Relaxed structures from a DFT study of C on Si's site next to interstitial H in Si (Fd-3m)

They can include metastable forms and reference structures, such as a clean host or a free molecule. Learned potentials proposed many of the starting structures, and made any amorphous part.

A periodic cell (CHSi255, charge +1), relaxed in HSE06:
257
Lattice="-10.8781 10.8781 10.8781 10.8781 -10.8781 10.8781 10.8781 10.8781 -10.8781" pbc="T T T"
Si 10.879 10.874 -10.875
Si 9.516 9.516 -9.517
Si 8.158 10.875 -8.155
Si 6.798 9.517 -6.795
Si 12.228 9.515 -6.802
Si 9.515 12.238 -6.796
Si 6.794 14.956 -6.791
Si 8.155 8.154 -5.436
Si 13.591 8.157 -5.444
Si 5.451 10.879 -5.426
Si 10.875 10.876 -5.438
Si 6.794 6.791 -4.084
Si 12.229 6.802 -4.081
Si 4.081 9.519 -4.078
Si 9.517 9.519 -4.075
Si 6.817 12.236 -4.056
Si 4.078 14.961 -4.078
Si 8.154 5.437 -2.721
Si 13.582 5.421 -2.737
Si 5.439 8.156 -2.722
Si 10.873 8.161 -2.712
Si 2.722 10.881 -2.72
Si 8.189 10.879 -2.684
Si 5.442 13.601 -2.717
Si 20.394 1.355 -1.353
Si 1.364 4.081 -1.353
Si 6.794 4.075 -1.367
Si 12.229 4.078 -1.356
Si 17.684 4.062 -1.368
Si 4.08 6.793 -1.365
Si 9.512 6.8 -1.358
Si 14.994 6.758 -1.4
Si 1.364 9.522 -1.358
Si 6.799 9.518 -1.359
Si 4.08 12.242 -1.36
Si 13.562 8.099 -0.059
Si 5.439 0 0
Si 2.723 2.718 0.003
Si 8.155 2.723 -0.004
Si 13.591 2.714 -0.001
Si 19.036 2.711 0.006
Si 0.008 5.439 0.006
Si 5.439 5.436 -0.003
Si 10.873 5.446 0.003
Si 16.322 5.41 -0.005
Si 2.721 8.155 -0.003
Si 8.154 8.16 0.001
Si 0.004 10.884 -0.001
Si 5.438 10.878 -0.001
Si 2.717 13.611 -0.013
Si 2.718 19.036 0
Si 9.516 -1.359 1.357
Si 1.362 1.357 1.36
Si 6.798 1.364 1.359
Si 12.228 1.357 1.357
Si 17.674 1.355 1.364
Si -1.352 4.07 1.356
Si 4.081 4.08 1.361
Si 9.517 4.083 1.36
Si 14.955 4.067 1.362
Si 1.364 6.8 1.364
Si 6.799 6.799 1.359
Si 12.234 6.798 1.382
Si -1.348 9.52 1.362
Si 4.079 9.516 1.358
Si 9.515 9.519 1.361
Si 1.362 12.246 1.357
Si 6.799 12.236 1.36
Si 4.077 14.958 1.357
Si 1.355 17.676 1.359
Si 10.879 -2.717 2.716
Si 16.317 -2.72 2.72
Si 2.721 -0.002 2.721
Si 8.158 0.003 2.717
Si 13.599 0.001 2.718
Si 0.004 2.714 2.724
Si 5.451 2.733 2.721
Si 10.875 2.721 2.718
Si 16.318 2.714 2.726
Si -2.702 5.421 2.734
Si 2.722 5.439 2.723
Si 13.598 5.429 2.718
Si 8.189 5.474 2.721
Si 0.004 8.157 2.726
Si 5.438 8.158 2.72
Si 10.952 8.261 2.722
Si -2.711 10.876 2.718
Si 2.718 10.876 2.718
Si 8.159 10.883 2.725
Si -0.002 13.599 2.718
Si 5.435 13.596 2.716
Si 2.716 16.317 2.717
Si -0.014 19.024 2.721
Si 9.516 -4.073 4.075
Si 6.796 -1.356 4.075
Si 12.24 -1.36 4.076
Si 4.082 1.368 4.076
Si 9.515 1.362 4.08
Si 14.96 1.357 4.088
Si 1.359 4.081 4.082
Si 6.817 4.102 4.078
Si 12.235 4.078 4.082
Si -1.359 6.802 4.087
Si 4.08 6.798 4.083
Si 14.935 6.798 4.082
Si 9.572 6.854 4.07
Si -4.08 9.54 4.082
Si 1.362 9.515 4.088
Si 6.799 9.519 4.078
Si -1.359 12.24 4.082
Si 4.079 12.235 4.076
Si 9.494 12.257 4.098
Si 1.357 14.959 4.08
Si 6.792 14.959 4.075
Si -1.383 17.657 4.078
Si 4.074 17.678 4.075
Si 8.158 -2.714 5.431
Si 13.601 -2.717 5.438
Si 5.44 0.006 5.434
Si 10.882 0.005 5.434
Si -2.717 2.719 5.449
Si 2.72 2.721 5.441
Si 8.161 2.729 5.439
Si 13.598 2.721 5.441
Si -5.443 5.446 5.443
Si 0 5.435 5.449
Si 5.442 5.442 5.442
Si 10.885 5.457 5.431
Si -2.728 8.161 5.443
Si 8.168 8.165 5.433
Si -0.002 10.876 5.441
Si 5.435 10.874 5.437
Si -2.738 13.59 5.431
Si 2.714 13.592 5.434
Si -0.011 16.313 5.439
Si 5.432 16.317 5.431
Si 10.865 -5.419 5.452
Si 2.717 8.146 5.452
Si 8.138 13.61 5.452
Si 12.247 6.854 6.744
Si -4.136 12.228 6.744
Si 9.513 -6.794 6.804
Si 6.806 -4.087 6.781
Si 12.242 -4.073 6.801
Si 4.077 -1.358 6.787
Si 9.526 -1.364 6.79
Si 1.356 1.362 6.798
Si 6.794 1.367 6.797
Si 12.237 1.362 6.801
Si -1.355 4.074 6.812
Si 4.078 4.08 6.803
Si 9.523 4.092 6.794
Si -4.082 6.8 6.805
Si 1.36 6.779 6.822
Si 6.806 6.803 6.794
Si -6.8 9.519 6.802
Si -1.365 9.519 6.8
Si 4.077 9.516 6.8
Si 9.533 9.523 6.784
Si 1.356 12.238 6.801
Si 6.792 12.233 6.801
Si 4.082 14.948 6.79
Si -1.373 14.952 6.794
Si 5.444 -2.725 8.13
Si 2.72 -0.002 8.149
Si 8.176 0.014 8.14
Si 13.596 5.474 8.127
Si 10.883 8.165 8.148
Si -2.756 10.879 8.127
Si -5.447 13.591 8.148
Si 10.865 -8.146 8.179
Si 8.155 -5.437 8.161
Si 13.596 -5.448 8.15
Si 10.886 -2.714 8.158
Si 0.007 2.712 8.177
Si 5.435 2.723 8.166
Si 10.878 2.729 8.155
Si -2.718 5.437 8.162
Si 2.718 5.407 8.194
Si 8.16 5.442 8.157
Si -5.441 8.16 8.162
Si -0.004 8.154 8.161
Si 5.441 8.157 8.156
Si 2.716 10.875 8.158
Si 8.166 10.878 8.15
Si -0.011 13.597 8.155
Si 5.432 13.589 8.158
Si 9.535 -4.087 9.51
Si 6.839 -1.397 9.478
Si 1.356 -1.338 9.518
Si 4.057 1.363 9.518
Si 9.519 1.367 9.522
Si -4.072 4.075 9.523
Si 6.796 4.085 9.52
Si 12.238 4.102 9.499
Si -6.799 6.799 9.517
Si -1.356 6.791 9.523
Si 4.079 6.798 9.519
Si 9.522 6.803 9.511
Si -9.517 9.519 9.517
Si -4.081 9.518 9.517
Si 1.355 9.517 9.518
Si 6.804 9.517 9.513
Si -6.8 12.236 9.517
Si -1.383 12.236 9.499
Si 4.074 12.233 9.52
Si -1.306 1.35 9.574
Si 1.368 4.024 9.574
Si 5.498 0.034 10.819
Si 8.186 -2.725 10.873
Si -2.71 2.713 10.885
Si 8.15 2.723 10.881
Si -5.437 5.436 10.877
Si 0.005 5.428 10.885
Si 5.437 5.442 10.879
Si 10.874 5.442 10.874
Si -2.718 8.156 10.877
Si 2.718 8.158 10.878
Si 8.16 8.157 10.875
Si -0.014 10.879 10.865
Si 5.441 10.876 10.875
Si 0.074 0.003 10.981
Si 2.716 2.645 10.981
Si 4.406 -1.688 11.91
Si 6.839 -4.12 12.201
Si -1.345 4.064 12.242
Si 4.078 4.082 12.239
Si 9.513 4.08 12.238
Si -4.074 6.793 12.237
Si 1.361 6.798 12.239
Si 6.797 6.798 12.238
Si -6.798 9.516 12.237
Si 4.08 9.517 12.236
Si 6.798 1.362 12.26
Si 1.463 1.256 12.493
H 3.151 -0.433 13.165
Si 5.498 -2.779 13.632
Si 5.336 2.645 13.6
Si 0.003 2.715 13.634
Si -2.712 5.43 13.598
Si 2.713 5.437 13.603
Si 8.122 5.407 13.599
Si -5.437 8.155 13.595
C 2.509 0.209 13.807
Si 1.463 -1.105 14.854
Si 3.824 1.256 14.854
Si 6.742 4.024 14.948
Si 1.34 4.103 14.976
Si 4.078 6.798 14.956
Si 2.716 -2.617 16.243
Si 5.336 0.003 16.243
Si 0.003 0.036 16.313
Si 2.682 2.715 16.313
Si 5.431 5.428 16.311
Si 1.34 1.379 17.7
Si 4.074 4.064 17.662
Si 2.713 0.005 19.035

A periodic cell (CHSi255, net moment 1 μB), relaxed in HSE06:
257
Lattice="-10.8781 10.8781 10.8781 10.8781 -10.8781 10.8781 10.8781 10.8781 -10.8781" pbc="T T T"
Si 10.879 10.874 -10.875
Si 9.516 9.515 -9.516
Si 8.158 10.876 -8.155
Si 14.951 6.801 -6.8
Si 6.799 9.517 -6.794
Si 12.23 9.513 -6.799
Si 8.156 8.154 -5.435
Si 13.592 8.158 -5.438
Si 5.452 10.88 -5.426
Si 10.877 10.876 -5.434
Si 6.795 6.791 -4.084
Si 12.233 6.797 -4.078
Si 4.081 9.52 -4.077
Si 9.521 9.514 -4.073
Si 6.821 12.235 -4.055
Si 4.082 14.964 -4.083
Si 13.595 5.408 -2.751
Si 8.157 5.438 -2.72
Si 5.441 8.157 -2.721
Si 10.881 8.164 -2.707
Si 2.72 10.882 -2.72
Si 8.194 10.878 -2.683
Si 5.442 13.601 -2.718
Si 4.077 1.359 -1.361
Si 14.951 1.358 -1.357
Si 20.39 1.356 -1.351
Si 1.363 4.085 -1.351
Si 6.795 4.075 -1.368
Si 12.233 4.081 -1.361
Si 17.677 4.07 -1.361
Si 4.08 6.796 -1.363
Si 9.516 6.8 -1.358
Si 14.967 6.754 -1.404
Si 1.36 9.524 -1.357
Si 6.802 9.518 -1.358
Si 4.08 12.242 -1.36
Si 13.597 8.095 -0.063
Si 5.439 0.001 -0.001
Si 2.723 2.718 0.003
Si 8.156 2.723 -0.004
Si 13.592 2.72 0
Si 19.035 2.714 0.006
Si 0.005 5.44 0.006
Si 5.441 5.437 -0.002
Si 16.32 5.427 -0.004
Si 10.881 5.451 0.005
Si 2.719 8.156 -0.003
Si 8.159 8.161 0.002
Si -0.002 10.883 0
Si 5.439 10.879 -0.001
Si 2.716 13.611 -0.013
Si 9.516 -1.358 1.357
Si 1.369 1.35 1.361
Si 6.799 1.364 1.358
Si 12.23 1.359 1.354
Si 17.674 1.358 1.365
Si -1.339 4.058 1.359
Si 4.081 4.081 1.362
Si 9.521 4.086 1.356
Si 14.956 4.077 1.36
Si 1.36 6.801 1.365
Si 6.802 6.8 1.359
Si 12.243 6.817 1.368
Si -1.359 9.519 1.36
Si 4.079 9.515 1.356
Si 9.518 9.522 1.363
Si 1.359 12.245 1.355
Si 6.799 12.237 1.361
Si 4.076 14.959 1.357
Si 1.355 17.676 1.358
Si 10.878 -2.716 2.716
Si 16.317 -2.72 2.72
Si 2.725 -0.006 2.723
Si 8.158 0.004 2.718
Si 13.603 0.003 2.713
Si 0.013 2.706 2.724
Si 5.451 2.733 2.722
Si 10.878 2.724 2.718
Si 16.317 2.72 2.725
Si -2.689 5.408 2.722
Si 2.72 5.439 2.723
Si 13.6 5.445 2.717
Si 8.194 5.476 2.72
Si -0.002 8.158 2.725
Si 5.439 8.158 2.72
Si 10.96 8.267 2.724
Si 2.716 10.872 2.713
Si 8.16 10.884 2.726
Si -0.006 13.597 2.718
Si 5.435 13.596 2.716
Si 2.715 16.317 2.718
Si -0.014 19.023 2.722
Si 9.512 -4.071 4.076
Si 14.956 -4.081 4.079
Si 6.796 -1.354 4.078
Si 12.247 -1.359 4.07
Si -1.36 1.359 4.084
Si 4.084 1.367 4.079
Si 9.518 1.364 4.078
Si 14.962 1.359 4.087
Si -4.079 4.081 4.084
Si 1.36 4.079 4.084
Si 6.82 4.103 4.077
Si 12.24 4.085 4.076
Si -1.362 6.797 4.084
Si 4.08 6.798 4.084
Si 9.577 6.859 4.067
Si 1.359 9.513 4.087
Si 6.799 9.519 4.079
Si -1.367 12.235 4.076
Si 4.077 12.228 4.07
Si 9.49 12.261 4.103
Si 1.354 14.957 4.078
Si 6.789 14.963 4.076
Si -1.385 17.654 4.077
Si 8.157 -2.714 5.434
Si 13.601 -2.716 5.438
Si 5.439 0.005 5.44
Si 10.891 0.004 5.425
Si -2.717 2.72 5.448
Si 2.721 2.719 5.444
Si 8.161 2.729 5.439
Si 13.599 2.724 5.439
Si -0.001 5.436 5.448
Si 5.442 5.44 5.443
Si 10.886 5.458 5.43
Si -2.732 8.164 5.435
Si 8.169 8.164 5.433
Si -0.006 10.876 5.439
Si 5.435 10.874 5.438
Si -2.739 13.588 5.43
Si 2.714 13.583 5.425
Si -0.01 16.314 5.439
Si 5.432 16.318 5.434
Si 10.862 -5.415 5.454
Si 2.716 8.145 5.453
Si 8.134 13.613 5.454
Si 12.249 6.859 6.739
Si -4.14 12.226 6.739
Si 9.509 -6.791 6.807
Si 6.799 -4.081 6.79
Si 12.241 -4.07 6.804
Si 4.078 -1.359 6.797
Si 9.539 -1.361 6.777
Si 1.362 1.357 6.805
Si 6.8 1.364 6.8
Si 12.238 1.364 6.798
Si -1.354 4.073 6.812
Si 4.082 4.076 6.805
Si 9.524 4.093 6.792
Si -4.081 6.8 6.8
Si 1.362 6.776 6.823
Si 6.806 6.802 6.795
Si -1.367 9.514 6.795
Si 4.077 9.515 6.801
Si 9.525 9.523 6.791
Si 1.354 12.237 6.798
Si 6.789 12.234 6.804
Si 4.079 14.936 6.778
Si -1.374 14.951 6.792
Si 5.442 -2.724 8.147
Si 8.189 0.002 8.127
Si 13.596 5.476 8.123
Si 10.883 8.164 8.148
Si -2.757 10.878 8.123
Si -5.446 13.592 8.148
Si 10.862 -8.143 8.183
Si 8.153 -5.434 8.164
Si 13.597 -5.444 8.154
Si 10.883 -2.714 8.16
Si 2.722 -0.003 8.165
Si 0.008 2.71 8.178
Si 5.433 2.715 8.17
Si 10.877 2.729 8.156
Si -2.719 5.438 8.16
Si 2.718 5.403 8.195
Si 8.159 5.44 8.158
Si -5.442 8.161 8.157
Si -0.004 8.154 8.16
Si 5.44 8.156 8.157
Si 2.715 10.876 8.159
Si 8.162 10.878 8.154
Si -0.01 13.598 8.156
Si 5.432 13.592 8.16
Si 9.526 -4.081 9.517
Si 1.365 -1.352 9.537
Si 6.842 -1.371 9.474
Si 4.07 1.353 9.537
Si 9.516 1.364 9.517
Si -4.072 4.075 9.522
Si 6.797 4.08 9.52
Si 12.24 4.103 9.496
Si -6.799 6.8 9.514
Si -1.356 6.791 9.522
Si 4.079 6.795 9.52
Si 9.522 6.802 9.511
Si -9.518 9.519 9.517
Si -4.082 9.518 9.514
Si 1.355 9.517 9.518
Si 6.801 9.517 9.516
Si -1.385 12.235 9.496
Si -1.301 1.348 9.579
Si 1.371 4.019 9.579
Si 5.502 0 10.815
Si 8.169 -2.724 10.874
Si -2.709 2.713 10.884
Si 8.146 2.715 10.883
Si -5.438 5.437 10.876
Si 0.005 5.428 10.884
Si 5.436 5.437 10.88
Si 10.874 5.44 10.874
Si -8.16 8.158 10.877
Si -2.719 8.157 10.876
Si 2.718 8.158 10.877
Si 8.16 8.156 10.876
Si -0.014 10.88 10.865
Si 5.441 10.878 10.876
Si 0.082 0.005 10.987
Si 2.714 2.637 10.987
Si 4.343 -1.624 11.974
Si 6.842 -4.124 12.227
Si 6.78 1.353 12.246
Si -1.353 4.071 12.243
Si 4.075 4.079 12.241
Si 9.511 4.076 12.234
Si -4.077 6.796 12.236
Si 1.36 6.797 12.239
Si 6.796 6.795 12.237
Si -6.796 9.515 12.237
Si 4.082 9.517 12.234
Si 1.45 1.269 12.513
H 3.109 -0.392 13.206
Si 5.502 -2.783 13.597
Si 8.152 -0.003 13.595
Si 5.329 2.637 13.602
Si -0.009 2.728 13.637
Si -2.716 5.434 13.598
Si 2.712 5.437 13.604
Si 8.121 5.403 13.598
Si -5.437 8.156 13.597
C 2.465 0.253 13.851
Si 1.449 -1.085 14.867
Si 3.803 1.269 14.867
Si 6.738 4.019 14.945
Si 4.07 -4.061 14.951
Si 6.78 -1.352 14.951
Si 1.336 4.107 14.981
Si 2.714 -2.611 16.235
Si 5.329 0.005 16.234
Si 5.433 -5.427 16.313
Si -0.01 0.039 16.326
Si 2.679 2.727 16.325
Si 5.432 5.428 16.311
Si 4.075 -1.356 17.676
Si 1.336 1.383 17.705
Si 4.073 4.071 17.669
Si 2.712 0.006 19.035

A periodic cell (CHSi255, charge -1), relaxed in HSE06:
257
Lattice="-10.8781 10.8781 10.8781 10.8781 -10.8781 10.8781 10.8781 10.8781 -10.8781" pbc="T T T"
Si 10.879 10.874 -10.875
Si 9.516 9.515 -9.516
Si 8.158 10.877 -8.154
Si 14.95 6.803 -6.798
Si 6.8 9.516 -6.794
Si 12.231 9.511 -6.797
Si 16.309 5.441 -5.443
Si 8.16 8.154 -5.434
Si 13.593 8.16 -5.433
Si 5.453 10.881 -5.425
Si 6.796 6.789 -4.084
Si 12.235 6.794 -4.075
Si 4.082 9.521 -4.077
Si 9.527 9.511 -4.069
Si 6.825 12.234 -4.054
Si 4.086 14.967 -4.088
Si 13.602 5.401 -2.757
Si 16.309 2.716 -2.717
Si 2.719 5.441 -2.718
Si 8.16 5.439 -2.72
Si 5.443 8.157 -2.721
Si 10.892 8.166 -2.701
Si 2.72 10.882 -2.72
Si 8.199 10.878 -2.681
Si 5.443 13.603 -2.721
Si 14.95 1.36 -1.356
Si 6.796 4.074 -1.369
Si 12.234 4.083 -1.365
Si 17.674 4.074 -1.357
Si 4.081 6.799 -1.359
Si 9.522 6.8 -1.358
Si 14.957 6.754 -1.405
Si 1.359 9.525 -1.356
Si 6.806 9.517 -1.357
Si 4.081 12.243 -1.362
Si 20.388 1.357 -1.348
Si 1.362 4.087 -1.348
Si 5.44 0.001 -0.002
Si 16.318 0.001 -0.001
Si 2.724 2.718 0.003
Si 8.159 2.725 -0.004
Si 13.593 2.725 0.001
Si 19.034 2.716 0.007
Si 0.003 5.441 0.007
Si 5.443 5.438 -0.001
Si 10.892 5.457 0.008
Si 2.718 8.157 -0.001
Si 8.165 8.162 0.004
Si 5.441 10.879 -0.001
Si 2.716 13.611 -0.014
Si 2.718 19.035 -0.002
Si 9.516 -1.357 1.356
Si 1.373 1.346 1.362
Si 6.8 1.365 1.357
Si 12.231 1.361 1.353
Si 17.673 1.36 1.367
Si -1.332 4.051 1.362
Si 4.082 4.082 1.362
Si 9.527 4.089 1.352
Si 14.957 4.086 1.36
Si 1.358 6.803 1.367
Si 6.806 6.801 1.359
Si 12.259 6.837 1.353
Si 4.08 9.514 1.356
Si 9.524 9.524 1.365
Si 1.357 12.244 1.353
Si 6.801 12.238 1.361
Si 4.076 14.96 1.356
Si 1.354 17.675 1.357
Si 5.44 -2.721 2.72
Si 10.879 -2.716 2.715
Si 16.318 -2.722 2.72
Si 2.728 -0.009 2.724
Si 8.158 0.004 2.719
Si 13.606 0.004 2.711
Si 0.019 2.7 2.723
Si 5.453 2.733 2.723
Si 10.88 2.727 2.717
Si 16.316 2.725 2.724
Si -2.683 5.401 2.715
Si 2.72 5.439 2.724
Si 8.199 5.478 2.72
Si 13.602 5.46 2.715
Si -0.007 8.16 2.724
Si 5.441 8.157 2.72
Si 10.973 8.276 2.724
Si 2.715 10.869 2.711
Si 8.162 10.886 2.727
Si -0.008 13.595 2.717
Si 5.435 13.596 2.715
Si 2.715 16.317 2.719
Si -0.014 19.022 2.723
Si 9.51 -4.067 4.076
Si 6.795 -1.353 4.08
Si 12.251 -1.358 4.066
Si -1.357 1.357 4.086
Si 4.086 1.366 4.081
Si 9.521 1.366 4.077
Si 14.964 1.361 4.086
Si -4.075 4.083 4.082
Si 1.362 4.076 4.086
Si 6.824 4.104 4.076
Si 12.246 4.092 4.071
Si -1.364 6.794 4.082
Si 4.081 6.797 4.084
Si 9.586 6.865 4.063
Si 1.357 9.511 4.086
Si 6.801 9.52 4.079
Si -1.373 12.23 4.071
Si 4.077 12.224 4.066
Si 9.485 12.267 4.108
Si 1.353 14.954 4.077
Si 6.786 14.966 4.077
Si -1.385 17.651 4.076
Si 8.156 -2.712 5.435
Si 13.602 -2.716 5.438
Si 0.002 -0.002 5.447
Si 5.438 0.004 5.445
Si 10.897 0.004 5.419
Si -2.717 2.721 5.447
Si 2.721 2.717 5.447
Si 8.162 2.728 5.44
Si 13.599 2.727 5.436
Si -0.002 5.436 5.447
Si 5.443 5.437 5.444
Si 10.889 5.46 5.428
Si -2.739 8.166 5.424
Si 8.171 8.163 5.432
Si -0.009 10.876 5.436
Si 5.435 10.874 5.438
Si -2.741 13.586 5.428
Si 2.715 13.578 5.419
Si -0.009 16.314 5.44
Si 10.86 -5.41 5.457
Si 2.716 8.144 5.453
Si 8.129 13.616 5.457
Si 12.254 6.865 6.731
Si -4.147 12.221 6.73
Si 9.507 -6.788 6.809
Si 14.949 -6.799 6.799
Si 6.796 -4.077 6.793
Si 12.24 -4.067 6.807
Si 4.079 -1.36 6.806
Si 9.546 -1.358 6.771
Si 1.368 1.351 6.812
Si 6.803 1.362 6.802
Si 12.24 1.366 6.796
Si -1.352 4.071 6.814
Si 4.086 4.07 6.809
Si 9.526 4.094 6.79
Si -4.082 6.8 6.794
Si 1.362 6.773 6.824
Si 6.807 6.801 6.794
Si -1.371 9.511 6.789
Si 4.076 9.515 6.801
Si 9.517 9.525 6.799
Si 1.353 12.235 6.796
Si 6.786 12.235 6.807
Si -1.375 14.949 6.79
Si 4.076 14.929 6.771
Si 8.195 -0.005 8.121
Si 13.597 5.478 8.117
Si 10.884 8.164 8.145
Si -2.759 10.878 8.117
Si -5.445 13.591 8.145
Si 10.859 -8.141 8.188
Si 8.151 -5.432 8.166
Si 5.443 -2.724 8.156
Si 10.881 -2.712 8.161
Si 2.724 -0.004 8.18
Si 0.011 2.708 8.18
Si 5.431 2.705 8.177
Si 10.876 2.728 8.155
Si -2.72 5.439 8.157
Si 2.718 5.398 8.197
Si 8.158 5.437 8.159
Si -5.443 8.162 8.151
Si -0.006 8.154 8.157
Si 5.44 8.154 8.157
Si 2.715 10.877 8.158
Si 8.156 10.878 8.161
Si -0.009 13.599 8.155
Si 9.523 -4.077 9.521
Si 6.843 -1.361 9.474
Si 9.514 1.362 9.513
Si -4.071 4.074 9.521
Si 6.797 4.074 9.52
Si 12.241 4.104 9.492
Si -6.799 6.801 9.511
Si -1.355 6.79 9.521
Si 4.08 6.791 9.52
Si 9.523 6.801 9.509
Si -4.082 9.517 9.511
Si 1.354 9.516 9.516
Si 6.797 9.516 9.519
Si -6.801 12.238 9.515
Si -1.385 12.234 9.492
Si 1.381 -1.366 9.557
Si -1.292 1.343 9.585
Si 4.086 1.338 9.557
Si 1.376 4.011 9.585
Si 2.773 -2.768 10.83
Si 5.486 -0.054 10.83
Si 5.443 -5.441 10.873
Si 8.16 -2.724 10.873
Si 10.872 0.004 10.879
Si -2.707 2.713 10.883
Si 8.139 2.705 10.886
Si -5.438 5.438 10.874
Si 0.006 5.425 10.883
Si 5.435 5.432 10.882
Si 10.872 5.437 10.874
Si -2.719 8.157 10.874
Si 2.718 8.156 10.877
Si 8.159 8.154 10.877
Si -0.014 10.881 10.863
Si 0.095 0.005 10.995
Si 2.714 2.623 10.995
Si 4.242 -1.524 12.075
Si 6.843 -4.124 12.237
Si 9.511 -1.36 12.238
Si 6.76 1.338 12.231
Si -1.361 4.079 12.245
Si 4.073 4.073 12.243
Si 9.507 4.07 12.23
Si -4.081 6.8 12.236
Si 1.359 6.796 12.239
Si 6.796 6.791 12.237
Si -6.795 9.514 12.236
Si 4.083 9.517 12.234
Si 1.434 1.285 12.536
H 3.06 -0.342 13.256
Si 5.487 -2.768 13.544
Si 8.137 -0.004 13.593
Si 5.321 2.623 13.602
Si -0.022 2.741 13.641
Si -2.722 5.441 13.598
Si 2.711 5.435 13.605
Si 8.119 5.398 13.598
C 2.408 0.311 13.909
Si 4.085 -4.041 14.936
Si 6.76 -1.366 14.935
Si 1.434 -1.062 14.883
Si 3.78 1.285 14.882
Si 6.731 4.011 14.941
Si 1.33 4.112 14.986
Si 4.077 6.796 14.957
Si 2.714 -2.602 16.221
Si 5.321 0.005 16.221
Si 5.431 -5.421 16.303
Si -0.022 0.043 16.339
Si 2.675 2.741 16.338
Si 5.433 5.425 16.311
Si 4.073 -1.354 17.671
Si 1.33 1.388 17.709
Si 2.711 0.008 19.033
Si 1.359 -1.358 20.393
